Relaxed structures from a DFT study of gaseous Nb(NMe2); name: (dimethylamido)niobium

They can include metastable forms and fragments. An ion may have rearranged or come apart. Learned potentials proposed many of the starting structures.

The neutral form of Nb(NMe2) (2 C, 6 H, 1 N and 1 Nb atoms, quintet), relaxed in ωB97X-D3(BJ):
10
pbc="F F F"
Nb -0.323 -0.847 2.352
C 0.47 -1.002 -0.541
N -0.073 -0.192 0.531
C -0.411 1.154 0.117
H 1.393 -0.566 -0.947
H -0.246 -1.107 -1.369
H 0.705 -2.005 -0.172
H 0.469 1.694 -0.257
H -0.815 1.717 0.965
H -1.169 1.153 -0.678

The cation of Nb(NMe2) (2 C, 6 H, 1 N and 1 Nb atoms, charge +1, quartet), relaxed in ωB97X-D3(BJ):
10
pbc="F F F"
Nb 0.464 0.355 -2.278
C -1.284 0.214 0.363
N -0.129 0.134 -0.515
C 1.142 -0.271 0.076
H -1.104 0.944 1.157
H -2.155 0.524 -0.215
H -1.484 -0.761 0.815
H 1.108 -1.284 0.482
H 1.945 -0.293 -0.713
H 1.496 0.439 0.827

The anion of Nb(NMe2) (2 C, 6 H, 1 N and 1 Nb atoms, charge -1, quartet), relaxed in ωB97X-D3(BJ):
10
pbc="F F F"
Nb -0.318 -0.859 2.4
C 0.466 -0.992 -0.538
N -0.071 -0.19 0.532
C -0.409 1.145 0.11
H 1.392 -0.56 -0.957
H -0.249 -1.104 -1.373
H 0.704 -1.994 -0.165
H 0.469 1.695 -0.275
H -0.812 1.71 0.957
H -1.171 1.148 -0.69
